Relaxed structures from a DFT study of a Si dangling bond (backed by one Ge, one O and one Si) near the interface of HfO2/SiO2 on Si0.75Ge0.25(001) strained to Si

They can include metastable forms and reference structures, such as a clean host or a free molecule. Learned potentials proposed many of the starting structures, and made any amorphous part.

A reaction's end (Ge22H6Hf33O131Si100), relaxed in r2SCAN:
292
Lattice="10.8885 0 0 0 10.8885 0 1.0626 -0.3853 38.1647" pbc="T T T"
O 2.844 2.778 0.074
O 8.313 8.146 0.121
Si 4.05 3.874 0.218
Si 9.478 9.282 0.196
Si 1.597 1.76 0.326
Si 2.001 7.069 0.293
Si 4.072 9.4 0.271
Si 7.208 6.991 0.398
Si 7.505 1.813 0.486
Si 9.146 3.583 0.48
Ge 2.832 0.069 1.534
Si 0.246 8.152 1.494
Si 8.519 0.063 1.631
Si 5.68 2.788 1.602
Si 3.075 5.519 1.635
Ge 5.591 8.194 1.622
Ge 8.307 5.402 1.727
Ge 0.07 2.768 1.759
Si 4.297 1.389 2.929
Ge 1.561 4.224 2.99
Si 9.811 6.804 2.953
Si 1.523 9.536 2.961
Ge 7.023 9.626 2.962
Si 6.919 4.105 3.127
Si 4.341 6.82 3.103
Si 9.77 1.306 3.169
Ge 2.935 2.749 4.349
Ge 8.406 8.173 4.34
Si 5.617 0.056 4.363
Si 8.349 2.727 4.417
Si 0.205 5.523 4.423
Si 2.915 8.215 4.357
Si 0.263 -0.031 4.462
Si 5.655 5.487 4.506
Si 6.979 1.382 5.742
Si 1.57 6.869 5.741
Si 1.592 1.382 5.796
Si 4.261 4.12 5.775
Si 9.737 4.112 5.766
Si 7.045 6.845 5.816
Si 9.745 9.533 5.765
Si 4.288 9.564 5.755
Ge 8.359 0.018 7.123
Ge 5.616 2.733 7.133
Si 0.211 2.752 7.146
Ge 2.907 5.5 7.148
Si 2.971 0.055 7.155
Si 8.417 5.487 7.161
Si 5.657 8.211 7.152
Ge 11.076 8.161 7.158
Si 9.738 1.39 8.508
Si 1.544 4.126 8.535
Ge 7.004 4.135 8.527
Si 4.314 6.839 8.532
Ge 1.577 9.577 8.532
Si 7.01 9.552 8.546
Si 4.297 1.385 8.574
Si 9.734 6.812 8.588
Si 5.694 0.042 9.921
Si 11.042 0.021 9.885
Ge 8.359 2.713 9.938
Si 2.95 2.813 9.88
Si 5.631 5.487 9.922
Si 11.103 5.465 9.948
Si 8.366 8.198 9.92
Ge 2.965 8.188 9.957
Si 1.557 1.413 11.107
Si 4.31 4.132 11.334
Si 9.705 4.122 11.274
Si 1.566 6.821 11.337
Si 6.987 6.845 11.26
Si 4.383 9.579 11.284
Si 9.693 9.57 11.321
Si 7 1.356 11.389
Ge 2.969 0.143 12.489
Ge 11.059 2.659 12.529
Si 5.652 2.75 12.743
Si 2.998 5.537 12.71
Ge 8.316 5.48 12.666
Ge 5.714 8.211 12.735
Si 11.08 8.221 12.664
Si 8.341 -0.014 12.785
Ge 1.556 4.066 13.874
Si 1.665 9.638 13.853
Si 9.707 6.863 14.038
Si 9.772 1.319 14.057
Si 4.287 1.361 14.072
Si 6.975 4.107 14.146
Si 4.283 6.943 14.174
H 1.603 7.093 14.256
Ge 7.054 9.537 14.353
H 1.647 6.879 14.968
Si 2.622 2.506 15.238
Si 10.859 5.199 15.181
Si 0.545 0.174 15.299
Si 8.684 2.95 15.308
Si 3.3 8.825 15.34
Si 5.846 5.759 15.45
Si 5.085 10.465 15.402
Si 8.257 7.825 15.634
O 1.56 1.375 15.765
O 9.78 4.097 15.781
O 7.066 6.746 15.909
O 0.778 5.965 16.387
O 3.03 3.311 16.594
O 8.16 2.178 16.654
O 11.178 10.218 16.692
H 5.342 0.032 16.799
O 2.495 8.677 16.802
O 5.123 5.375 16.866
H 1.178 5.407 17.065
O 8.92 8.035 17.127
Si 1.27 9.337 17.665
Si 2.6 3.356 18.149
O 6.491 3.532 18.077
Si 7.863 2.675 18.165
O 1.082 4.013 18.267
Si 5.327 4.635 18.279
O 9.948 5.87 18.328
Si 9.786 7.48 18.39
O 11.23 8.215 18.381
O 9.248 3.389 18.67
O 2.658 1.881 18.763
O 3.842 4.19 18.804
O 1.935 10.246 18.834
Si 10.48 4.444 18.885
O 7.45 1.45 19.111
O 5.944 5.568 19.453
Si 2.039 0.725 19.694
O 8.993 7.796 19.804
O 11.429 1.255 20.062
O 6.649 10.047 20.152
Si 7.517 0.52 20.419
O 10.754 4.622 20.451
O 9.11 0.228 20.631
O 2.906 0.54 21.04
Si 6.379 5.168 20.966
Si 10.375 1.005 21.238
O 7.82 4.498 21.231
Si 9.175 7.984 21.404
Hf 5.982 8.775 21.48
O 5.271 4.14 21.594
O 6.377 6.638 21.676
O 7.049 1.202 21.801
O 3.234 5.733 21.831
O 10.343 8.935 21.796
Hf 9.686 4.427 22.032
O 4.133 8.204 22.048
O 10.008 2.381 22.092
O 9.293 6.554 22.227
O 7.835 8.556 22.239
O 2.841 3.116 22.327
O 1.534 7.674 22.325
Si 3.876 4.341 22.354
O 11.051 0.26 22.511
Si 2.998 7.161 22.54
O 5.377 10.256 22.741
Hf 3.132 1.009 22.95
O 11.277 4.795 23.326
Hf 0.685 9.212 23.309
Hf 7.569 6.622 23.505
O 2.579 9.931 23.46
Hf 6.564 0.83 23.693
O 4.887 1.934 23.745
O 1.582 1.793 23.907
O 3.829 4.574 24.013
O 6.46 4.987 23.982
Hf 10.426 1.514 24.135
O 8.847 4.845 24.123
O 8.396 1.959 24.175
O 3.335 7.182 24.215
O 5.867 7.594 24.208
Hf 1.835 3.807 24.342
Hf 4.428 9.173 24.295
O 11.454 7.802 24.84
Hf 10.422 6.009 24.911
O 10.626 10.573 24.905
O 8.725 7.432 24.956
Hf 5.027 5.898 25.147
O 6.211 10.127 25.053
O 3.705 0.314 25.226
Hf 7.487 3.583 25.18
O 10.987 3.052 25.427
O 1.372 5.455 25.643
O 6.565 1.65 25.707
Hf 4.527 2.175 25.883
O 2.705 2.99 26.068
O 5.575 3.989 26.093
Hf 2.15 7.294 26.182
O 3.706 8.751 26.198
O 6.692 6.248 26.485
O 3.753 6 26.675
O 8.59 9.748 26.687
O 9.776 5.97 26.781
Hf 6.806 -0.266 26.919
O 1.443 0.753 27.015
Hf 8.287 7.566 26.95
O 1.272 9.098 27.037
Hf 10.509 10.395 26.96
O 7.985 3.735 27.07
Hf 3.008 10.452 27.071
O 9.912 1.428 27.195
Hf 0.929 2.693 27.325
O 4.68 0.87 27.517
O 6.481 8.794 27.717
Hf 6.5 4.896 28.056
O 1.939 6.883 28.24
O 9.964 7.926 28.183
O 7.255 1.112 28.351
O 10.378 3.891 28.366
Hf 8.866 2.472 28.54
O 2.23 3.769 28.485
O 4.894 3.65 28.618
Hf 3.372 5.448 28.66
O 8.01 6.154 28.714
Hf 9.943 5.832 28.918
O 5.216 6.367 29.012
O 2.76 9.701 29.033
O 10.608 10.312 29.041
Hf 0.825 8.49 29.143
Hf 5.587 1.86 29.364
O 0.913 1.845 29.509
O 7.289 3.448 29.563
Hf 5.756 8.308 29.551
O 5.401 10.464 29.821
O 3.719 1.487 30.057
O 11.058 6.915 30.277
O 9.266 1.86 30.435
Hf 2.345 2.946 30.364
O 2.896 5.09 30.545
O 7.374 8.189 30.526
Hf 10.889 0.469 30.75
Hf 3.599 10.343 30.683
O 9.526 4.648 30.894
O 4.392 8.449 31.048
O 0.907 9.34 31.05
O 5.839 2.486 31.396
Hf 7.917 3.223 31.555
O 1.937 0.837 31.761
O 1.041 3.667 31.813
Si 10.563 4.484 32.113
Si 7.699 8.385 32.096
O 3.487 3.357 32.234
O 7.06 4.911 32.224
Hf 11.152 7.847 32.303
O 9.868 0.075 32.44
O 2.38 7.191 32.419
O 9.159 7.822 32.364
O 7.45 9.932 32.471
Hf 2.5 5.163 32.621
Si 4.821 2.58 32.672
O 7.79 1.686 32.788
O 11.22 5.792 32.783
O 6.485 7.571 32.908
O 3.2 9.817 32.859
O 4.253 1.095 33.041
Si 8.394 0.227 33.082
Si 2.739 0.456 33.15
O 4.711 5.922 33.097
Hf 4.042 7.93 33.118
O 9.736 3.567 33.209
Si 6.361 5.918 33.242
O 5.433 3.303 34
O 11.189 8.708 34.088
O 1.914 0.764 34.466
O 2.424 5.173 34.583
O 8.247 0.045 34.705
O 7.175 5.821 34.653
Si 9.963 3.418 34.871
O 3.402 7.587 34.974
O 11.492 2.87 35.202
O 8.771 2.491 35.411
O 9.626 4.899 35.41
O 9.248 7.457 35.39
O 3.475 2.533 35.475
Si 5.102 2.786 35.529
Si 10.747 8.126 35.519
Si 1.943 1.952 35.581
Si 8.478 6.047 35.609
Si 2.425 6.427 35.601
Si 7.789 1.223 35.712
O 6.177 1.55 35.667
O 11.806 6.959 35.881
O 5.439 3.787 36.773
O 10.809 9.206 36.762
O 1.849 1.267 37.045
O 2.837 5.857 37.07
O 7.866 5.976 37.111
O 8.115 0.761 37.216
H 5.785 9.586 37.227
H 10.708 3.633 37.327
O 4.02 7.916 37.962

A reaction's end (Ge22H6Hf33O131Si100), relaxed in r2SCAN:
292
Lattice="10.8885 0 0 0 10.8885 0 1.0626 -0.3853 38.1647" pbc="T T T"
O 2.849 2.762 0.085
O 8.319 8.132 0.131
Si 4.056 3.86 0.221
Si 9.483 9.268 0.197
Si 1.6 1.745 0.328
Si 2.007 7.057 0.292
Si 4.08 9.388 0.279
Si 7.212 6.977 0.4
Si 7.511 1.799 0.486
Si 9.152 3.569 0.484
Ge 2.836 0.055 1.541
Si 0.253 8.138 1.497
Si 8.525 0.05 1.634
Si 5.686 2.773 1.607
Si 3.08 5.505 1.636
Ge 5.598 8.179 1.629
Ge 8.312 5.387 1.732
Ge 0.075 2.753 1.765
Si 4.305 1.374 2.936
Ge 1.568 4.21 2.994
Si 9.819 6.788 2.959
Si 1.53 9.52 2.969
Ge 7.03 9.612 2.967
Si 6.926 4.089 3.134
Si 4.345 6.804 3.108
Si 9.776 1.291 3.174
Ge 8.414 8.159 4.345
Si 5.625 0.04 4.371
Ge 2.943 2.736 4.354
Si 8.356 2.711 4.426
Si 0.213 5.506 4.432
Si 2.922 8.198 4.368
Si 5.661 5.472 4.513
Si 0.269 10.842 4.468
Si 1.6 1.367 5.801
Si 6.987 1.365 5.753
Si 4.269 4.104 5.783
Si 9.746 4.094 5.777
Si 7.053 6.83 5.821
Si 1.578 6.851 5.754
Si 4.297 9.547 5.766
Si 9.752 9.518 5.773
Ge 8.368 0.001 7.137
Ge 5.624 2.717 7.142
Si 2.979 0.042 7.163
Si 0.222 2.731 7.157
Ge 2.918 5.48 7.161
Si 8.422 5.472 7.168
Ge 11.081 8.146 7.168
Si 5.67 8.194 7.164
Si 9.75 1.369 8.525
Si 1.556 4.102 8.549
Ge 7.012 4.119 8.537
Si 4.33 6.818 8.544
Ge 1.583 9.566 8.538
Si 4.306 1.37 8.584
Si 9.736 6.797 8.598
Si 7.021 9.534 8.563
Si 5.703 0.028 9.934
Si 11.051 0 9.909
Ge 8.371 2.699 9.947
Si 2.963 2.79 9.902
Si 5.647 5.466 9.943
Si 8.374 8.18 9.944
Si 11.107 5.446 9.95
Ge 2.975 8.175 9.953
Si 1.569 1.391 11.133
Si 9.713 4.11 11.286
Si 1.576 6.806 11.324
Si 7 6.823 11.291
Si 4.385 9.561 11.289
Si 7.016 1.343 11.397
Si 4.326 4.11 11.357
Si 9.71 9.54 11.351
Ge 2.971 0.102 12.517
Ge 11.071 2.655 12.543
Si 2.992 5.532 12.698
Ge 8.344 5.466 12.701
Ge 5.696 8.188 12.747
Si 11.108 8.176 12.683
Si 8.352 -0.026 12.797
Si 5.68 2.731 12.768
Ge 1.578 4.07 13.877
Si 1.654 9.59 13.885
Si 4.304 1.33 14.082
Si 9.784 1.314 14.064
Si 9.76 6.84 14.08
Si 6.998 4.096 14.181
Si 4.253 6.904 14.183
Ge 7.055 9.515 14.349
Si 2.657 2.508 15.228
Si 10.94 5.204 15.234
Si 0.562 0.18 15.306
Si 8.734 2.956 15.331
Si 3.272 8.759 15.352
Si 5.069 10.405 15.396
Si 5.85 5.759 15.459
Si 8.274 7.825 15.629
O 1.586 1.381 15.737
O 9.84 4.093 15.8
O 7.076 6.752 15.9
H 0.829 5.809 16.336
O 3.074 3.311 16.575
O 8.224 2.167 16.67
O 11.221 10.271 16.733
H 5.299 -0.068 16.817
O 2.504 8.653 16.841
O 5.106 5.434 16.875
O 8.93 8.075 17.119
Si 1.295 9.366 17.688
O 6.494 3.556 17.957
Si 2.614 3.364 18.125
Si 7.879 2.732 18.151
O 10.081 5.915 18.153
O 1.092 3.96 18.258
Si 5.333 4.641 18.261
Si 9.809 7.497 18.367
O 11.241 8.259 18.39
O 9.239 3.492 18.643
O 2.716 1.87 18.718
O 3.853 4.194 18.791
Si 10.525 4.494 18.82
H 4.997 9.266 18.83
O 2.03 10.223 18.867
O 7.454 1.563 19.152
O 5.984 5.53 19.442
O 4.654 8.666 19.508
H 3.696 8.815 19.55
Si 2.109 0.75 19.696
O 9.02 7.732 19.784
O 0.613 1.277 20.049
O 6.74 10.117 20.126
Si 7.575 0.582 20.423
O 10.724 4.742 20.391
O 9.174 0.303 20.572
O 2.977 0.543 21.031
Si 6.36 5.167 20.976
Si 10.431 1.052 21.218
O 7.81 4.529 21.271
Si 9.153 7.992 21.387
Hf 5.902 8.795 21.355
O 5.252 4.126 21.582
O 6.301 6.639 21.672
O 7.114 1.228 21.82
O 3.23 5.739 21.838
O 10.306 8.965 21.784
Hf 9.705 4.471 22.003
O 10.059 2.426 22.067
O 7.776 8.537 22.147
O 9.297 6.58 22.238
O 4.126 8.213 22.185
O 2.822 3.116 22.316
O 1.528 7.688 22.304
Si 3.863 4.334 22.352
O 11.077 0.284 22.491
Si 2.973 7.145 22.581
O 5.361 10.273 22.691
Hf 3.135 1.008 22.967
O 11.284 4.819 23.312
Hf 0.665 9.223 23.296
Hf 7.535 6.63 23.472
O 2.552 9.943 23.461
Hf 6.558 0.825 23.676
O 4.887 1.943 23.731
O 1.585 1.803 23.919
O 3.824 4.56 24.011
O 6.453 4.985 23.98
Hf 10.426 1.527 24.122
O 8.844 4.845 24.1
O 8.403 1.964 24.169
O 3.295 7.144 24.245
Hf 1.825 3.816 24.347
O 5.854 7.571 24.251
Hf 4.438 9.153 24.254
O 11.437 7.808 24.823
Hf 10.4 6.019 24.896
O 8.692 7.427 24.941
O 10.611 10.581 24.885
O 6.209 10.117 25.021
O 3.703 0.329 25.203
Hf 7.492 3.584 25.167
Hf 5.02 5.884 25.161
O 10.977 3.058 25.422
O 1.345 5.458 25.648
O 6.562 1.641 25.69
Hf 4.524 2.178 25.874
O 2.701 2.997 26.072
O 5.575 3.981 26.094
Hf 2.136 7.293 26.173
O 3.69 8.756 26.167
O 6.679 6.239 26.501
O 3.738 5.994 26.682
O 8.582 9.743 26.674
O 9.752 5.97 26.768
Hf 6.798 -0.268 26.893
Hf 8.271 7.559 26.938
Hf 10.501 10.394 26.944
O 1.435 0.751 26.997
O 1.259 9.095 27.025
Hf 3.003 10.45 27.046
O 7.977 3.726 27.064
O 9.907 1.426 27.187
Hf 0.924 2.692 27.32
O 4.674 0.863 27.503
O 6.467 8.797 27.707
Hf 6.493 4.885 28.061
O 1.931 6.885 28.241
O 9.954 7.919 28.175
O 7.247 1.102 28.337
O 10.369 3.887 28.36
Hf 8.857 2.465 28.529
O 2.219 3.772 28.487
O 4.886 3.641 28.621
Hf 3.363 5.451 28.66
O 8.003 6.144 28.72
Hf 9.934 5.83 28.908
O 5.209 6.364 29.015
O 2.755 9.699 29.012
O 10.6 10.31 29.029
Hf 0.814 8.487 29.131
Hf 5.581 1.846 29.359
O 0.91 1.841 29.504
Hf 5.749 8.308 29.542
O 7.283 3.435 29.561
O 5.39 10.462 29.82
O 3.711 1.48 30.053
O 11.045 6.915 30.273
O 9.26 1.85 30.428
Hf 2.343 2.944 30.36
O 2.889 5.086 30.548
O 7.368 8.193 30.519
Hf 10.883 0.465 30.738
Hf 3.581 10.335 30.67
O 9.522 4.637 30.895
O 4.383 8.444 31.041
O 0.911 9.337 31.039
O 5.837 2.472 31.395
Hf 7.914 3.214 31.549
O 1.932 0.832 31.759
O 1.039 3.659 31.814
Si 10.561 4.476 32.113
Si 7.696 8.383 32.09
O 3.488 3.352 32.232
O 7.058 4.9 32.226
Hf 11.149 7.842 32.291
O 9.868 0.065 32.433
O 2.376 7.184 32.417
O 9.156 7.82 32.358
O 7.446 9.928 32.473
Hf 2.497 5.156 32.618
Si 4.819 2.572 32.67
O 7.795 1.681 32.79
O 11.218 5.787 32.779
O 6.484 7.564 32.901
O 3.195 9.811 32.855
O 4.248 1.09 33.047
Si 8.396 0.22 33.079
Si 2.735 0.449 33.146
O 4.71 5.917 33.097
Hf 4.039 7.925 33.109
O 9.741 3.56 33.214
Si 6.36 5.912 33.239
O 5.432 3.293 34.001
O 11.188 8.696 34.085
O 1.913 0.758 34.466
O 2.424 5.165 34.583
O 8.254 0.038 34.704
O 7.175 5.818 34.652
Si 9.966 3.411 34.873
O 3.404 7.582 34.971
O 11.494 2.862 35.212
O 8.776 2.483 35.419
O 9.626 4.891 35.416
O 9.25 7.448 35.395
O 3.477 2.522 35.484
Si 5.105 2.775 35.528
Si 10.749 8.115 35.516
Si 1.945 1.942 35.583
Si 8.478 6.039 35.608
Si 2.428 6.421 35.597
Si 7.795 1.214 35.711
O 6.182 1.54 35.668
O 11.81 6.952 35.885
O 5.443 3.773 36.778
O 10.811 9.194 36.764
O 1.853 1.255 37.049
O 2.843 5.851 37.068
O 7.867 5.967 37.113
O 8.118 0.75 37.217
H 5.796 9.577 37.239
H 10.717 3.625 37.335
O 4.028 7.905 37.969

A reaction's end (Ge22H6Hf33O131Si100), relaxed in r2SCAN:
292
Lattice="10.8885 0 0 0 10.8885 0 1.0626 -0.3853 38.1647" pbc="T T T"
O 2.851 2.758 0.075
O 8.32 8.128 0.125
Si 4.055 3.857 0.222
Si 9.483 9.266 0.201
Si 1.602 1.743 0.326
Si 2.006 7.053 0.293
Si 4.079 9.382 0.276
Si 7.212 6.975 0.401
Si 7.51 1.797 0.486
Si 9.151 3.565 0.483
Ge 2.837 0.05 1.536
Si 0.252 8.133 1.497
Si 8.522 0.046 1.634
Si 5.685 2.769 1.606
Si 3.078 5.5 1.637
Ge 5.597 8.175 1.628
Ge 8.312 5.383 1.73
Ge 0.075 2.748 1.762
Si 4.304 1.368 2.934
Ge 1.567 4.203 2.993
Si 9.818 6.783 2.958
Si 1.53 9.515 2.966
Ge 7.029 9.607 2.967
Si 6.926 4.085 3.131
Si 4.345 6.799 3.107
Si 9.776 1.286 3.172
Ge 8.412 8.153 4.344
Si 5.623 0.035 4.369
Ge 2.942 2.728 4.353
Si 8.355 2.707 4.423
Si 0.212 5.5 4.429
Si 2.922 8.193 4.365
Si 5.661 5.465 4.51
Si 0.269 10.835 4.465
Si 6.986 1.361 5.748
Si 1.577 6.844 5.75
Si 1.6 1.358 5.799
Si 4.269 4.097 5.78
Si 9.746 4.089 5.774
Si 7.052 6.823 5.819
Si 4.296 9.54 5.763
Si 9.752 9.511 5.769
Ge 8.368 -0.003 7.13
Ge 5.62 2.708 7.14
Si 2.977 0.032 7.162
Si 0.221 2.723 7.153
Ge 2.917 5.474 7.156
Si 8.422 5.465 7.165
Ge 11.079 8.136 7.163
Si 5.668 8.187 7.161
Si 9.749 1.362 8.521
Si 1.557 4.093 8.542
Ge 7.011 4.11 8.53
Si 4.327 6.812 8.541
Ge 1.582 9.552 8.534
Si 4.304 1.36 8.584
Si 9.735 6.791 8.596
Si 7.022 9.53 8.553
Si 5.705 0.018 9.929
Si 11.049 -0.014 9.9
Ge 8.368 2.692 9.942
Si 2.959 2.782 9.9
Si 11.108 5.434 9.942
Si 5.647 5.459 9.934
Si 8.373 8.182 9.937
Ge 2.972 8.164 9.955
Si 1.564 1.373 11.124
Si 4.328 4.104 11.35
Si 9.713 4.102 11.278
Si 1.573 6.785 11.325
Si 6.996 6.825 11.275
Si 4.388 9.551 11.285
Si 7.015 1.332 11.393
Si 9.711 9.537 11.352
Ge 2.98 0.099 12.508
Ge 11.053 2.625 12.53
Si 2.99 5.509 12.7
Ge 8.35 5.481 12.678
Ge 5.686 8.168 12.746
Si 11.103 8.159 12.676
Si 8.35 -0.029 12.803
Si 5.681 2.724 12.76
Ge 1.576 4.022 13.85
Si 1.668 9.566 13.855
Si 4.307 1.328 14.083
Si 9.77 1.317 14.088
Si 7.008 4.114 14.142
Si 9.746 6.842 14.088
Si 4.24 6.889 14.191
Ge 7.038 9.509 14.34
Si 2.644 2.477 15.238
Si 10.977 5.204 15.19
Si 0.562 0.138 15.264
Si 8.73 3.007 15.329
Si 3.272 8.749 15.357
Si 5.063 10.402 15.397
Si 5.848 5.743 15.451
Si 8.248 7.829 15.631
O 1.605 1.31 15.731
O 9.872 4.116 15.808
O 7.065 6.74 15.905
O 1.175 5.871 16.223
O 3.024 3.278 16.597
O 11.197 10.153 16.64
O 8.088 2.293 16.651
H 5.307 -0.061 16.807
O 2.519 8.648 16.85
O 5.126 5.371 16.867
H 0.895 6.411 16.967
O 8.882 8.089 17.136
H 10.625 1.792 17.592
H 10.274 1.147 17.664
Si 1.288 9.348 17.665
Si 2.544 3.38 18.136
O 10.045 5.926 18.145
Si 7.794 2.732 18.176
O 6.365 3.491 18.158
O 1 3.918 18.277
Si 5.254 4.654 18.298
Si 9.768 7.511 18.371
O 11.235 8.211 18.35
O 9.128 3.537 18.674
O 2.678 1.909 18.777
O 3.747 4.271 18.796
Si 10.451 4.493 18.825
O 1.912 10.28 18.83
O 7.482 1.456 19.093
O 5.905 5.593 19.454
Si 2.055 0.756 19.701
O 9.003 7.745 19.802
O 0.569 1.286 20.103
O 6.661 10.056 20.139
Si 7.527 0.532 20.405
O 10.678 4.758 20.391
O 9.122 0.243 20.614
O 2.926 0.539 21.04
Si 6.358 5.189 20.962
Si 10.374 1.026 21.241
O 7.801 4.532 21.242
Si 9.181 7.988 21.403
Hf 5.98 8.792 21.47
O 5.258 4.151 21.588
O 6.363 6.658 21.674
O 7.057 1.207 21.79
O 3.227 5.747 21.826
O 10.353 8.947 21.761
Hf 9.684 4.453 22.004
O 4.13 8.22 22.05
O 10.007 2.411 22.077
O 9.3 6.575 22.249
O 7.837 8.568 22.22
O 2.831 3.126 22.323
Si 3.865 4.353 22.349
O 1.53 7.687 22.318
O 11.018 0.269 22.523
Si 2.994 7.174 22.535
O 5.376 10.267 22.733
Hf 3.129 1.021 22.95
O 11.271 4.804 23.309
Hf 0.677 9.224 23.3
Hf 7.559 6.627 23.499
O 2.568 9.943 23.456
Hf 6.562 0.842 23.684
O 4.885 1.945 23.738
O 1.572 1.803 23.898
O 3.82 4.586 24.008
O 6.449 4.995 23.978
Hf 10.416 1.526 24.14
O 8.839 4.853 24.113
O 8.389 1.968 24.167
O 3.329 7.193 24.21
O 5.861 7.603 24.209
Hf 1.826 3.817 24.335
Hf 4.423 9.182 24.286
O 11.444 7.815 24.829
Hf 10.412 6.021 24.896
O 8.713 7.441 24.95
O 10.622 10.585 24.907
O 6.206 10.138 25.044
Hf 5.02 5.908 25.144
O 3.7 0.325 25.217
Hf 7.481 3.593 25.174
O 10.983 3.065 25.425
O 1.363 5.468 25.628
O 6.561 1.66 25.7
Hf 4.524 2.183 25.878
O 2.7 2.998 26.06
O 5.568 3.997 26.09
Hf 2.141 7.303 26.173
O 3.7 8.76 26.189
O 6.685 6.254 26.482
O 3.743 6.009 26.67
O 8.585 9.754 26.684
O 9.772 5.98 26.77
Hf 6.8 -0.259 26.912
Hf 8.281 7.572 26.945
O 1.44 0.76 27.012
O 1.267 9.104 27.032
Hf 10.504 10.4 26.958
O 7.98 3.741 27.064
Hf 3.004 10.459 27.065
O 9.908 1.435 27.188
Hf 0.927 2.7 27.32
O 4.677 0.875 27.51
O 6.475 8.801 27.712
Hf 6.496 4.9 28.052
O 1.931 6.888 28.233
O 9.96 7.933 28.178
O 7.252 1.118 28.345
O 10.375 3.897 28.36
Hf 8.862 2.478 28.535
O 2.228 3.775 28.48
O 4.891 3.653 28.615
Hf 3.366 5.456 28.654
O 8.008 6.158 28.708
Hf 9.94 5.839 28.91
O 5.211 6.373 29.006
O 2.758 9.704 29.027
O 10.605 10.318 29.039
Hf 0.821 8.495 29.139
Hf 5.585 1.864 29.361
O 0.911 1.852 29.506
Hf 5.753 8.313 29.546
O 7.287 3.453 29.56
O 5.398 10.468 29.817
O 3.716 1.49 30.052
O 11.053 6.92 30.272
O 9.264 1.863 30.429
Hf 2.345 2.952 30.359
O 2.893 5.095 30.54
O 7.371 8.189 30.522
Hf 10.888 0.474 30.746
Hf 3.595 10.345 30.678
O 9.526 4.649 30.892
O 4.39 8.452 31.044
O 0.908 9.344 31.047
O 5.839 2.487 31.393
Hf 7.917 3.226 31.552
O 1.936 0.839 31.758
O 1.042 3.669 31.81
Si 10.563 4.486 32.111
Si 7.698 8.388 32.092
O 3.49 3.362 32.228
O 7.061 4.912 32.224
Hf 11.151 7.85 32.3
O 9.868 0.077 32.435
O 2.38 7.193 32.416
O 9.158 7.827 32.36
O 7.449 9.936 32.464
Hf 2.5 5.165 32.617
Si 4.821 2.583 32.669
O 7.792 1.688 32.785
O 11.22 5.795 32.779
O 6.486 7.573 32.907
O 3.2 9.819 32.856
O 4.252 1.098 33.037
Si 8.394 0.228 33.077
Si 2.738 0.457 33.146
O 4.711 5.924 33.094
Hf 4.041 7.932 33.117
O 9.74 3.567 33.208
Si 6.361 5.92 33.24
O 5.432 3.302 34
O 11.188 8.705 34.089
O 1.914 0.763 34.463
O 2.426 5.17 34.578
O 8.248 0.043 34.7
O 7.175 5.821 34.653
Si 9.965 3.415 34.871
O 3.403 7.584 34.972
O 11.495 2.867 35.204
O 8.775 2.486 35.41
O 9.627 4.895 35.41
O 9.249 7.452 35.392
O 3.477 2.528 35.476
Si 5.104 2.781 35.528
Si 10.748 8.119 35.52
Si 1.945 1.947 35.582
Si 8.479 6.042 35.609
Si 2.427 6.422 35.599
Si 7.793 1.218 35.711
O 6.18 1.545 35.663
O 11.808 6.953 35.879
O 5.442 3.777 36.777
O 10.812 9.195 36.767
O 1.853 1.258 37.045
O 2.839 5.848 37.067
O 7.867 5.966 37.112
O 8.118 0.752 37.213
H 5.795 9.568 37.234
H 10.712 3.616 37.33
O 4.028 7.898 37.965
